Computed properties of HfZn3AlGa2 (C2/c)

This crystal was modelled from HfZn3Ga3 (R-3m; itself a constructed crystal) by replacing 33.3% of the Ga by Al in an ordered pattern, then rearranging the Al and Ga atoms into a pattern of space group C2/c.

Structure relaxed by r2SCAN in our DFT code. Also run on that structure: the hybrid HSE06 (our DFT code). Relaxed separately: the machine-learned potential PET-MAD-S 1.6.

Computing times, on virtual CPUs of a shared AMD EPYC server
Method | k-points | One run
r2SCAN (our DFT code) | 6×6×3 | 98 s on 1 CPU
r2SCAN (GPAW) | 6×6×3 | not given
r2SCAN+SOC (our DFT code) | 6×6×3 | 3.8 min on 2 CPUs
MS-B86bl (VASP) | 6×6×3 | not given
HSE06 (our DFT code) | 6×6×3 | 71 s on 6 CPUs
PET-MAD-S 1.6 | n/a | under 1 s on 1 CPU
One run is the wall time to compute the 14-atom cell from scratch, at fixed geometry with those k-points, plus any analysis of its bands, orbitals and charges, which differs between methods.

HSE06 tends to make a metal's bands too wide and its moments too large, so a GGA is often nearer to measurement. The density of states is a broadened average over interpolated bands, and can be 20% or more from the value at the Fermi level itself. The k-mesh alone can make changes of about 3% in the density of states, so its trend here is hardly resolved.

The crystal is monoclinic (C2/c). Its primitive cell in POSCAR format:
HfZn3AlGa2
1.0
5.493 0 0
-2.7465 1.6256 4.701
0 -9.5954 0.0336
Zn Ga Al Hf
6 4 2 2
Direct
0.25 0.5 0.25
0.75 0.5 0.75
0.4932 0.4966 0.9961
0.0068 0.5034 0.5039
0.9966 0.5034 0.0039
0.5034 0.4966 0.4961
0.4929 0 0
0.0071 0 0.5
0.75 0 0.75
0.75 0 0.25
0.25 0 0.25
0.25 0 0.75
0.9937 0 0
0.5063 0 0.5

At 0 K, PET-MAD-S 1.6 finds no imaginary vibration in a supercell of 56 atoms.

Method | Formation energy (eV/atom) | Volume per atom (Å³) | Bulk modulus (GPa) | Density of states within 0.4 eV of E_F (states/eV per atom)
r2SCAN | −0.185 | 17.72 | n/a | 0.26
HSE06 | n/a | n/a | n/a | 0.22
PET-MAD-S 1.6 | −0.168 | 17.80 | 86 | n/a

It has no band gap in r2SCAN. It has none in HSE06 either.